Relaxed structures from a DFT study of gaseous Ga(iPr); name: isopropylgallium

They can include metastable forms and fragments. An ion may have rearranged or come apart. Learned potentials proposed many of the starting structures.

The neutral form of Ga(iPr) (3 C, 1 Ga and 7 H atoms, singlet), relaxed in ωB97X-D3(BJ):
11
pbc="F F F"
Ga 2.191 -0.883 -0.178
C -0.712 -1.065 -0.194
C 0.369 -0.016 -0.473
C 0.246 1.179 0.479
H -1.723 -0.641 -0.25
H -0.608 -1.49 0.813
H -0.669 -1.9 -0.902
H 0.271 0.336 -1.508
H 0.403 0.878 1.523
H -0.748 1.641 0.434
H 0.979 1.961 0.255

The cation of Ga(iPr) (3 C, 1 Ga and 7 H atoms, charge +1, doublet), relaxed in ωB97X-D3(BJ):
11
pbc="F F F"
Ga 2.228 -0.879 -0.245
C -0.721 -1.097 -0.179
C 0.201 0.053 -0.47
C 0.262 1.198 0.501
H -1.752 -0.742 -0.306
H -0.636 -1.452 0.851
H -0.592 -1.935 -0.868
H 0.285 0.33 -1.525
H 0.355 0.864 1.537
H -0.686 1.749 0.432
H 1.055 1.913 0.272
